Relaxed structures from a DFT study of these cases:
- tetrakis(dimethylamido)hafnium adsorbed on a full inhibitor layer of butanethiol (bound by BuSH → C4H9S* + ½ H2; 5.9 per nm²) on bare Mo(110)
- the reaction Hf(NMe2)4 → C8H23HfN4* + H* (by C-H scission; Hf(NMe2)4 = tetrakis(dimethylamido)hafnium) at a full inhibitor layer of butanethiol (bound by BuSH → C4H9S* + ½ H2; 5.9 per nm²) on bare Mo(110)
- the reaction [C4H9S]* + Hf(NMe2)4 → NMe2* + [C4H9S]Hf(NMe2)3 (Hf(NMe2)4 = tetrakis(dimethylamido)hafnium) at a full inhibitor layer of butanethiol (bound by BuSH → C4H9S* + ½ H2; 5.9 per nm²) on bare Mo(110)
- the reaction Hf(NMe2)4 → Hf(NMe2)3* + NMe2* (Hf(NMe2)4 = tetrakis(dimethylamido)hafnium) at a full inhibitor layer of butanethiol (bound by BuSH → C4H9S* + ½ H2; 5.9 per nm²) on bare Mo(110)
- tetrakis(dimethylamido)hafnium adsorbed on a full inhibitor layer of butanethiol (bound by BuSH → C4H9S* + ½ H2; 5.9 per nm²), less one molecule per cell, on bare Mo(110)
- the reaction Hf(NMe2)4 → C8H23HfN4* + H* (by C-H scission; Hf(NMe2)4 = tetrakis(dimethylamido)hafnium) at a full inhibitor layer of butanethiol (bound by BuSH → C4H9S* + ½ H2; 5.9 per nm²), less one molecule per cell, on bare Mo(110)
- the reaction [C4H9S]* + Hf(NMe2)4 → NMe2* + [C4H9S]Hf(NMe2)3 (Hf(NMe2)4 = tetrakis(dimethylamido)hafnium) at a full inhibitor layer of butanethiol (bound by BuSH → C4H9S* + ½ H2; 5.9 per nm²), less one molecule per cell, on bare Mo(110)
- the reaction Hf(NMe2)4 → Hf(NMe2)3* + NMe2* (Hf(NMe2)4 = tetrakis(dimethylamido)hafnium) at a full inhibitor layer of butanethiol (bound by BuSH → C4H9S* + ½ H2; 5.9 per nm²), less one molecule per cell, on bare Mo(110)

They can include metastable forms and reference structures, such as a clean host or a free molecule. Learned potentials proposed many of the starting structures, and made any amorphous part.

A slab (C44H105HfMo88N4S9), relaxed in r2SCAN+rVV10 with the first 44 atoms held:
251
Lattice="12.9631 0 0 -6.1003 11.8623 0 0 0 35" pbc="T T F"
Mo 6.482 0 6
Mo 9.15 0.539 6
Mo 11.819 1.078 6
Mo 1.525 1.618 6
Mo 4.194 2.157 6
Mo 6.863 2.696 6
Mo 9.532 3.235 6
Mo -0.762 3.774 6
Mo 1.906 4.314 6
Mo 4.575 4.853 6
Mo 7.244 5.392 6
Mo -3.05 5.931 6
Mo -0.381 6.47 6
Mo 2.288 7.01 6
Mo 4.957 7.549 6
Mo 7.625 8.088 6
Mo -2.669 8.627 6
Mo 0 9.166 6
Mo 2.669 9.706 6
Mo 5.338 10.245 6
Mo -4.957 10.784 6
Mo -2.288 11.323 6
Mo 0 0 8.223
Mo 2.669 0.539 8.223
Mo 5.338 1.078 8.223
Mo 8.007 1.618 8.223
Mo 10.676 2.157 8.223
Mo 0.381 2.696 8.223
Mo 3.05 3.235 8.223
Mo 5.719 3.774 8.223
Mo 8.388 4.314 8.223
Mo -1.906 4.853 8.223
Mo 0.763 5.392 8.223
Mo 3.431 5.931 8.223
Mo 6.1 6.47 8.223
Mo 8.769 7.01 8.223
Mo -1.525 7.549 8.223
Mo 1.144 8.088 8.223
Mo 3.813 8.627 8.223
Mo 6.482 9.166 8.223
Mo -3.813 9.706 8.223
Mo -1.144 10.245 8.223
Mo 1.525 10.784 8.223
Mo 4.194 11.323 8.223
Mo 11.795 1.098 10.422
Mo 1.54 1.605 10.441
Mo 6.839 2.72 10.437
Mo 1.885 4.342 10.443
Mo -3.059 5.953 10.438
Mo 7.61 8.097 10.444
Mo -2.658 8.618 10.449
Mo 2.654 9.713 10.428
Mo 5.348 10.226 10.443
Mo -2.304 11.337 10.422
Mo 0.394 11.843 10.435
Mo 9.149 0.54 10.452
Mo 4.183 2.159 10.461
Mo 9.542 3.237 10.476
Mo -0.775 3.776 10.469
Mo 4.564 4.851 10.452
Mo 7.24 5.385 10.461
Mo -0.401 6.474 10.459
Mo 2.288 6.997 10.459
Mo 4.969 7.543 10.467
Mo 0.014 9.164 10.462
Mo -4.948 10.785 10.452
Mo 6.859 11.857 12.549
Mo 5.337 1.041 12.574
Mo 7.98 1.593 12.552
Mo 0.379 2.666 12.574
Mo 3.07 3.204 12.589
Mo 8.38 4.333 12.645
Mo -1.881 4.817 12.632
Mo 6.106 6.469 12.595
Mo 8.809 6.976 12.612
Mo 1.161 8.078 12.591
Mo 3.834 8.6 12.58
Mo -3.778 9.688 12.561
Mo -1.123 10.234 12.57
Mo 4.215 11.282 12.561
Mo 5.756 3.766 12.691
Mo 0.825 5.378 12.672
Mo 3.427 5.919 12.682
Mo -1.516 7.53 12.697
Mo 6.511 9.177 12.726
Mo 1.544 10.791 12.741
Mo 2.641 0.502 12.772
Mo 10.627 2.096 12.763
S 9.183 0.62 14.379
S 3.983 1.916 14.394
S -1.028 3.406 14.406
S 0.199 9.531 14.444
S -4.878 10.961 14.395
S 5.185 8.012 14.474
S -2.828 6.68 14.627
S 7.153 3.805 14.711
S 2.189 5.255 14.703
H 7.352 6.1 15.525
H 2.326 7.524 15.59
H -2.629 8.893 15.613
H 5.149 10.031 15.741
H 0.149 11.451 15.832
H 1.021 0.872 15.934
C 7.061 5.15 15.982
C 2.088 6.551 16.026
C -2.892 7.914 16.023
C 9.033 1.166 16.148
H 8.954 2.251 16.06
H 3.967 3.569 16.056
H -1.154 4.979 16.143
C 5.065 8.988 16.061
C 0.073 10.391 16.092
C -5.059 11.656 16.114
C 3.91 2.484 16.16
C -1.141 3.889 16.194
H 6.014 5.218 16.294
H -3.938 7.94 16.34
H 1.044 6.566 16.359
H 4.044 8.819 16.415
H -0.947 10.197 16.434
H 8.065 0.79 16.486
H 2.907 2.234 16.514
H 10.841 3.553 16.539
H 6.912 11.345 16.45
H 11.12 1.016 16.613
H 5.972 2.094 16.59
H 0.944 3.593 16.594
H 7.093 8.791 16.718
H 2.106 10.129 16.721
H -2.996 11.482 16.666
H 9.005 4.742 16.76
H 4.061 6.242 16.801
H -0.939 7.502 16.799
C 10.158 0.748 17.066
C 4.998 1.968 17.078
C -0.017 3.405 17.087
C 7.973 4.763 17.133
C 6.085 8.609 17.11
C 1.096 9.969 17.122
C -3.98 11.262 17.098
H -0.09 2.325 17.247
C 3.026 6.158 17.155
C -1.978 7.476 17.152
H 4.062 11.522 17.193
H 4.869 0.898 17.269
H 6.022 7.536 17.314
H 1.005 8.896 17.316
H -4.01 10.183 17.273
H 7.736 3.74 17.45
H 2.873 5.099 17.393
H -2.192 6.43 17.402
H 8.16 6.704 18.043
H 1.981 1.228 18.214
H 5.116 3.812 18.172
H 0.027 5.217 18.231
H 2.977 8.038 18.205
H -1.942 9.37 18.177
H 5.938 10.466 18.182
H 0.981 11.823 18.197
H 10.004 2.518 18.278
C 7.895 5.685 18.342
C 1.94 0.152 18.416
C 10.005 1.432 18.426
C 4.971 2.748 18.394
C -0.067 4.142 18.427
C 2.841 6.976 18.426
C -2.119 8.317 18.414
C 5.876 9.396 18.402
C 0.918 10.754 18.42
H 6.858 5.731 18.699
H 9.018 1.187 18.835
H 3.971 2.665 18.837
H 1.806 6.868 18.772
H -3.155 8.256 18.767
H 4.856 9.221 18.764
H -0.096 10.589 18.802
H -5.167 11.819 18.801
H -1.055 4.003 18.881
H 12.077 1.219 19.021
H 7.017 2.339 18.983
H 2.003 3.794 18.97
H 9.832 5.109 19.119
H 2.953 10.523 19.135
H -2.118 11.813 19.128
H 4.834 6.695 19.23
H -0.136 7.947 19.205
H 7.895 9.228 19.169
C 11.08 1.054 19.435
C 6.011 2.292 19.406
C 1.008 3.709 19.415
C 8.803 5.224 19.473
C 3.794 6.556 19.536
C -1.178 7.878 19.528
C 6.87 9.046 19.5
C 1.93 10.402 19.502
C -3.139 11.665 19.49
H 11.007 0.002 19.72
H 5.836 1.259 19.719
H 0.873 2.671 19.726
H 3.664 5.499 19.786
H -1.368 6.841 19.817
H 6.797 7.993 19.78
H 1.817 9.368 19.833
H -3.231 10.624 19.806
H 8.478 4.256 19.866
H 10.998 1.651 20.346
H 5.997 2.912 20.307
H 0.994 4.33 20.314
H 8.815 5.932 20.305
H 2.829 0.432 20.373
H 3.636 7.139 20.446
H -1.292 8.502 20.418
H 6.7 9.645 20.398
H 1.815 11.048 20.376
H 8.637 1.903 20.952
H 3.631 3.11 21.106
H 6.458 5.503 21.461
H 9.901 3.895 21.735
H 4.676 0.954 21.999
H 7.38 1.232 21.992
C 8.34 1.756 22
H 3.898 4.595 22.038
H 7.353 6.92 22.027
C 3.748 3.516 22.123
H 5.58 6.917 22.059
C 6.47 6.293 22.226
H 9.086 1.087 22.458
H 2.792 3.351 22.645
N 8.238 3.012 22.71
C 9.507 3.708 22.745
N 4.851 2.904 22.824
C 4.675 1.474 22.971
H 9.403 4.677 23.244
H 10.271 3.131 23.289
H 3.727 1.229 23.474
H 5.48 1.041 23.577
Hf 6.548 3.699 23.628
N 6.496 5.726 23.559
H 5.676 7.415 24.526
H 7.445 7.367 24.497
C 6.543 6.741 24.585
N 6.66 3.152 25.581
H 6.549 6.279 25.573
H 8.719 2.769 25.68
H 4.585 3.396 25.818
C 7.832 2.731 26.316
C 5.463 3.089 26.396
H 7.73 1.7 26.689
H 5.276 2.071 26.77
H 8.015 3.372 27.192
H 5.532 3.751 27.272

A slab (C44H105HfMo88N4S9), relaxed in r2SCAN+rVV10 with the first 44 atoms held:
251
Lattice="12.9631 0 0 -6.1003 11.8623 0 0 0 35" pbc="T T F"
Mo 6.482 0 6
Mo 9.15 0.539 6
Mo 11.819 1.078 6
Mo 1.525 1.618 6
Mo 4.194 2.157 6
Mo 6.863 2.696 6
Mo 9.532 3.235 6
Mo -0.762 3.774 6
Mo 1.906 4.314 6
Mo 4.575 4.853 6
Mo 7.244 5.392 6
Mo -3.05 5.931 6
Mo -0.381 6.47 6
Mo 2.288 7.01 6
Mo 4.957 7.549 6
Mo 7.625 8.088 6
Mo -2.669 8.627 6
Mo 0 9.166 6
Mo 2.669 9.706 6
Mo 5.338 10.245 6
Mo -4.957 10.784 6
Mo -2.288 11.323 6
Mo 0 0 8.223
Mo 2.669 0.539 8.223
Mo 5.338 1.078 8.223
Mo 8.007 1.618 8.223
Mo 10.676 2.157 8.223
Mo 0.381 2.696 8.223
Mo 3.05 3.235 8.223
Mo 5.719 3.774 8.223
Mo 8.388 4.314 8.223
Mo -1.906 4.853 8.223
Mo 0.763 5.392 8.223
Mo 3.431 5.931 8.223
Mo 6.1 6.47 8.223
Mo 8.769 7.01 8.223
Mo -1.525 7.549 8.223
Mo 1.144 8.088 8.223
Mo 3.813 8.627 8.223
Mo 6.482 9.166 8.223
Mo -3.813 9.706 8.223
Mo -1.144 10.245 8.223
Mo 1.525 10.784 8.223
Mo 4.194 11.323 8.223
Mo 11.795 1.098 10.421
Mo 1.539 1.606 10.443
Mo 6.838 2.719 10.436
Mo 1.885 4.342 10.441
Mo -3.059 5.954 10.438
Mo 7.611 8.097 10.443
Mo 2.653 9.713 10.426
Mo 5.347 10.226 10.442
Mo -2.304 11.337 10.422
Mo 0.393 11.842 10.434
Mo 9.148 0.539 10.452
Mo 4.182 2.159 10.462
Mo 9.541 3.237 10.474
Mo -0.775 3.775 10.468
Mo 4.564 4.851 10.451
Mo 7.24 5.385 10.459
Mo -0.401 6.475 10.458
Mo 2.288 6.997 10.458
Mo 4.97 7.542 10.466
Mo -2.659 8.618 10.451
Mo 0.013 9.163 10.46
Mo -4.948 10.784 10.45
Mo 7.98 1.592 12.549
Mo 6.857 11.856 12.546
Mo 5.336 1.042 12.575
Mo 0.379 2.666 12.575
Mo 3.074 3.203 12.591
Mo 8.382 4.335 12.643
Mo -1.879 4.817 12.624
Mo 6.106 6.471 12.593
Mo 8.81 6.973 12.613
Mo 1.164 8.079 12.587
Mo 3.833 8.601 12.578
Mo -3.779 9.686 12.559
Mo -1.122 10.236 12.567
Mo 4.214 11.282 12.561
Mo 5.758 3.767 12.687
Mo 0.825 5.375 12.669
Mo 3.431 5.918 12.681
Mo -1.513 7.53 12.701
Mo 6.51 9.177 12.727
Mo 1.542 10.789 12.741
Mo 2.636 0.497 12.771
Mo 10.627 2.095 12.764
S 9.18 0.616 14.377
S 3.974 1.903 14.395
S -1.032 3.41 14.403
S 0.191 9.52 14.44
S -4.887 10.954 14.393
S 5.18 8.009 14.474
S -2.827 6.681 14.628
S 7.153 3.804 14.708
S 2.19 5.249 14.697
H 7.353 6.099 15.52
H 2.318 7.517 15.584
H -2.634 8.897 15.613
H 5.154 10.03 15.736
H 0.134 11.437 15.831
H 1.01 0.869 15.928
H 3.965 3.567 16.047
C 7.061 5.15 15.978
C 2.082 6.544 16.021
C -2.901 7.919 16.021
H 8.908 2.226 16.074
H -1.212 4.968 16.149
C 5.061 8.988 16.058
C 0.059 10.377 16.09
C -5.072 11.654 16.111
C 9.013 1.142 16.151
C 3.902 2.482 16.157
C -1.169 3.878 16.194
H 6.013 5.219 16.289
H -3.95 7.947 16.33
H 1.038 6.556 16.351
H 4.038 8.827 16.408
H -0.961 10.18 16.429
H 6.897 11.344 16.444
H 8.055 0.738 16.484
H 2.897 2.239 16.509
H 10.822 3.513 16.529
H 11.104 1.031 16.618
H 5.962 2.09 16.591
H 0.922 3.624 16.59
H 7.086 8.78 16.724
H 2.091 10.118 16.725
H -3.01 11.481 16.669
H 9.003 4.741 16.759
H 4.055 6.237 16.796
H -0.955 7.495 16.808
C 10.147 0.742 17.069
C 4.987 1.964 17.077
C -0.034 3.415 17.084
C 7.971 4.764 17.13
C 6.075 8.605 17.112
C 1.081 9.955 17.122
C -3.996 11.261 17.098
H -0.085 2.333 17.241
C 3.019 6.155 17.151
C -1.996 7.477 17.156
H 4.071 11.516 17.189
H 4.855 0.894 17.267
H 6.004 7.532 17.317
H 0.991 8.881 17.313
H -4.026 10.182 17.274
H 7.732 3.741 17.448
H 2.866 5.096 17.392
H -2.218 6.433 17.407
H 8.165 6.704 18.041
H 1.962 1.228 18.212
H 5.102 3.807 18.173
H -0.012 5.223 18.237
H 2.979 8.038 18.194
H -1.953 9.372 18.178
H 5.938 10.463 18.183
H 0.959 11.806 18.202
H 9.959 2.504 18.29
C 7.892 5.686 18.339
C 1.922 0.153 18.415
C 9.979 1.417 18.432
C 4.957 2.742 18.394
C -0.093 4.147 18.427
C 2.835 6.977 18.419
C -2.137 8.321 18.417
C 5.866 9.393 18.403
C 0.898 10.736 18.422
H 6.853 5.738 18.689
H 8.997 1.151 18.838
H 3.957 2.659 18.836
H 1.798 6.877 18.761
H -3.174 8.267 18.766
H 4.843 9.227 18.76
H -0.116 10.568 18.802
H -5.186 11.819 18.799
H -1.08 3.994 18.881
H 12.054 1.245 19.03
H 7.004 2.335 18.982
H 1.981 3.817 18.966
H 9.82 5.091 19.126
H 2.932 10.512 19.14
H -2.138 11.819 19.129
H 4.824 6.68 19.227
H -0.159 7.937 19.214
H 7.88 9.213 19.18
C 11.061 1.053 19.44
C 5.997 2.284 19.405
C 0.988 3.721 19.412
C 8.79 5.217 19.474
C 3.782 6.555 19.532
C -1.202 7.878 19.535
C 6.852 9.035 19.505
C 1.91 10.383 19.504
C -3.158 11.667 19.49
H 5.824 1.25 19.714
H 0.862 2.68 19.719
H 4.911 11.859 19.713
H 3.639 5.502 19.788
H -1.401 6.843 19.826
H 6.772 7.982 19.781
H 1.801 9.346 19.828
H -3.247 10.625 19.805
H 8.452 4.254 19.868
H 5.982 2.901 20.308
H 0.969 4.338 20.313
H 8.806 5.926 20.305
H 2.807 0.433 20.374
H 10.962 1.639 20.357
H 3.629 7.146 20.439
H -1.312 8.504 20.423
H 6.68 9.631 20.405
H 1.789 11.023 20.382
H 8.575 1.84 20.954
H 3.642 3.168 21.109
H 6.489 5.534 21.462
H 9.884 3.823 21.679
H 4.608 0.987 22.019
H 7.325 1.207 22.029
C 8.294 1.714 22.01
H 3.964 4.651 22.025
H 7.363 6.96 22.038
C 3.775 3.579 22.123
H 5.59 6.933 22.065
C 6.488 6.32 22.231
H 9.037 1.041 22.466
H 2.813 3.456 22.646
N 8.226 2.983 22.701
C 9.508 3.659 22.7
N 4.855 2.932 22.83
C 4.621 1.512 22.987
H 10.272 3.076 23.237
H 9.431 4.637 23.184
H 3.659 1.31 23.483
H 5.404 1.052 23.601
Hf 6.564 3.719 23.625
N 6.519 5.747 23.561
H 5.645 7.403 24.541
H 7.414 7.413 24.506
C 6.534 6.757 24.592
H 8.61 2.314 25.64
N 6.69 3.141 25.567
H 6.559 6.292 25.579
H 4.723 3.847 25.818
C 7.746 2.469 26.289
C 5.514 3.349 26.389
H 7.421 1.486 26.663
H 5.1 2.401 26.765
H 8.075 3.052 27.162
H 5.735 3.98 27.263

A slab (C40H96HfMo88N4S8), relaxed in r2SCAN+rVV10 with the first 44 atoms held:
237
Lattice="12.9631 0 0 -6.1003 11.8623 0 0 0 35" pbc="T T F"
Mo 6.482 0 6
Mo 9.15 0.539 6
Mo 11.819 1.078 6
Mo 1.525 1.618 6
Mo 4.194 2.157 6
Mo 6.863 2.696 6
Mo 9.532 3.235 6
Mo -0.762 3.774 6
Mo 1.906 4.314 6
Mo 4.575 4.853 6
Mo 7.244 5.392 6
Mo -3.05 5.931 6
Mo -0.381 6.47 6
Mo 2.288 7.01 6
Mo 4.957 7.549 6
Mo 7.625 8.088 6
Mo -2.669 8.627 6
Mo 0 9.166 6
Mo 2.669 9.706 6
Mo 5.338 10.245 6
Mo -4.957 10.784 6
Mo -2.288 11.323 6
Mo 0 0 8.223
Mo 2.669 0.539 8.223
Mo 5.338 1.078 8.223
Mo 8.007 1.618 8.223
Mo 10.676 2.157 8.223
Mo 0.381 2.696 8.223
Mo 3.05 3.235 8.223
Mo 5.719 3.774 8.223
Mo 8.388 4.314 8.223
Mo -1.906 4.853 8.223
Mo 0.763 5.392 8.223
Mo 3.431 5.931 8.223
Mo 6.1 6.47 8.223
Mo 8.769 7.01 8.223
Mo -1.525 7.549 8.223
Mo 1.144 8.088 8.223
Mo 3.813 8.627 8.223
Mo 6.482 9.166 8.223
Mo -3.813 9.706 8.223
Mo -1.144 10.245 8.223
Mo 1.525 10.784 8.223
Mo 4.194 11.323 8.223
Mo 11.795 1.098 10.431
Mo 1.548 1.596 10.434
Mo 6.84 2.723 10.444
Mo 1.878 4.342 10.435
Mo 7.255 5.376 10.438
Mo -3.059 5.958 10.432
Mo 7.604 8.094 10.448
Mo 2.657 9.725 10.438
Mo 5.36 10.225 10.428
Mo -2.305 11.336 10.424
Mo 0.391 11.846 10.441
Mo 9.149 0.543 10.456
Mo 4.184 2.163 10.457
Mo 9.546 3.23 10.471
Mo -0.782 3.766 10.455
Mo 4.554 4.855 10.469
Mo -0.376 6.47 10.477
Mo 2.297 6.999 10.458
Mo 4.965 7.544 10.458
Mo -2.656 8.616 10.459
Mo 0.011 9.165 10.466
Mo -4.948 10.78 10.46
Mo 7.995 1.613 12.546
Mo 5.326 1.042 12.564
Mo 0.405 2.671 12.556
Mo 3.058 3.254 12.612
Mo 8.393 4.337 12.636
Mo -1.914 4.838 12.582
Mo 0.806 5.391 12.639
Mo 6.137 6.482 12.588
Mo 8.784 6.983 12.638
Mo 1.138 8.055 12.616
Mo 3.84 8.648 12.564
Mo -3.795 9.701 12.574
Mo -1.131 10.241 12.577
Mo 4.239 11.283 12.579
Mo 6.857 11.85 12.566
Mo 5.763 3.747 12.718
Mo 3.396 5.894 12.678
Mo -1.528 7.545 12.722
Mo 6.505 9.167 12.691
Mo 2.661 0.529 12.776
Mo 10.656 2.12 12.771
Mo 1.542 10.799 12.758
S 9.105 0.475 14.342
S -0.895 3.554 14.343
S 4.664 7.27 14.342
S 4.038 2.015 14.39
S 0.197 9.483 14.415
S -4.833 11.029 14.417
S -2.846 6.674 14.643
S 7.26 3.67 14.691
H 7.359 5.924 15.637
H -2.678 8.868 15.671
H 1.435 4.239 15.938
H 0.932 0.878 16.027
H 0.407 5.655 16.037
H 0.341 11.203 16.041
H 4.016 3.678 16.068
C 7.207 4.925 16.057
C -2.949 7.88 16.054
C 9.024 0.473 16.191
C 3.957 2.59 16.166
C -0.651 3.789 16.155
C 4.529 7.323 16.181
C 0.139 10.135 16.157
C -5.026 11.663 16.164
H 6.445 8.283 16.283
H 11.13 0.788 16.4
H 8.074 0.953 16.441
H 3.478 7.529 16.392
H -4 7.905 16.364
H 2.956 2.329 16.52
H -1.574 4.235 16.536
C 0.557 4.65 16.452
H 6.202 4.864 16.487
H 4.772 6.321 16.542
H 5.084 9.37 16.5
H -0.899 10.018 16.476
H 7.002 11.227 16.528
H 2.891 11.282 16.471
H 6.023 2.232 16.577
H 10.154 2.241 16.569
H -0.537 2.787 16.573
H 9.246 4.688 16.636
H -2.928 11.658 16.597
H 2.111 9.467 16.678
C 10.197 1.179 16.827
H -1.007 7.394 16.809
C 5.459 8.371 16.76
C 5.055 2.052 17.059
C 8.257 4.546 17.086
C 1.103 9.468 17.111
C -3.864 11.35 17.079
H 4.958 0.967 17.168
C -2.042 7.402 17.172
H 0.833 8.415 17.237
H -3.794 10.268 17.225
H 8.17 3.473 17.299
H -2.284 6.359 17.407
H 2.932 5.127 17.887
H 1.929 6.573 17.94
C 0.804 4.721 17.956
H 8.313 6.385 18.216
H -1.873 9.273 18.21
C 10.201 0.996 18.343
H 2.064 1.269 18.275
H 0.924 3.702 18.346
H 5.129 3.806 18.299
C 2.023 5.553 18.32
C 5.61 8.227 18.271
H 1.334 11.232 18.322
C 2.087 0.183 18.433
C 5.029 2.722 18.433
H -0.086 5.131 18.449
C 8.164 5.314 18.4
C -2.144 8.239 18.44
H 7.465 9.334 18.41
H 6.05 7.249 18.492
C 1.111 10.169 18.469
H -0.639 1.319 18.625
H 4.121 11.786 18.571
H 4.623 8.224 18.744
H 6.024 10.309 18.711
H 9.258 1.373 18.758
H 7.15 5.213 18.808
H -3.191 8.269 18.765
H 7.113 2.38 18.904
H 4.05 2.566 18.902
H 11.346 2.766 18.857
C 6.473 9.324 18.873
H 0.105 10.128 18.899
H -4.984 11.784 18.866
C 11.375 1.687 19.023
H 10.193 4.872 19.022
H -1.923 11.837 18.983
H 3.136 9.691 19.07
H -0.23 7.612 19.246
C 6.131 2.222 19.357
C 9.176 4.809 19.42
H 2.159 5.607 19.401
C 2.115 9.568 19.44
C -2.912 11.688 19.421
H 6.03 1.152 19.555
C -1.268 7.721 19.573
H 1.941 8.498 19.58
H 8.989 3.761 19.668
H -2.981 10.641 19.721
H -1.608 6.742 19.919
H 6.609 9.19 19.949
H 4.616 5.886 20.029
H 11.373 1.514 20.101
H 3.129 0.436 20.326
H 6.118 2.744 20.316
H 9.148 5.382 20.35
H -1.275 8.398 20.43
H 2.06 10.046 20.419
H 3.614 7.116 20.815
H -3.907 8.997 20.802
C 4.264 6.259 21.003
H 8.358 7.409 21.131
H 4 11.232 21.104
H 6.722 5.144 21.211
H 5.735 10.977 21.328
H 3.654 5.456 21.449
C -4.225 8.318 21.605
N 5.358 6.636 21.86
C 4.778 11.03 21.855
C 6.247 5.521 22.129
H -3.326 8.053 22.182
H -4.552 10.913 22.212
N 7.721 8.923 22.43
H 10.911 0.041 22.527
H 5.719 4.678 22.601
N 4.519 9.804 22.58
H 2.415 10.037 22.657
H 7.054 5.818 22.813
Hf 5.854 8.297 22.914
C -4.813 10.186 22.996
C 3.276 9.877 23.322
H -3.933 10.071 23.648
H 7.352 10.635 23.6
H 3.096 8.949 23.874
H 3.281 10.7 24.053
H 4.14 6.488 24.584
N 5.775 7.773 24.887
C 4.777 6.855 25.394
H 7.414 8.913 25.541
H 5.237 5.977 25.874
C 6.66 8.227 25.936
H 4.126 7.329 26.145
H 7.195 7.39 26.41
H 6.114 8.754 26.734
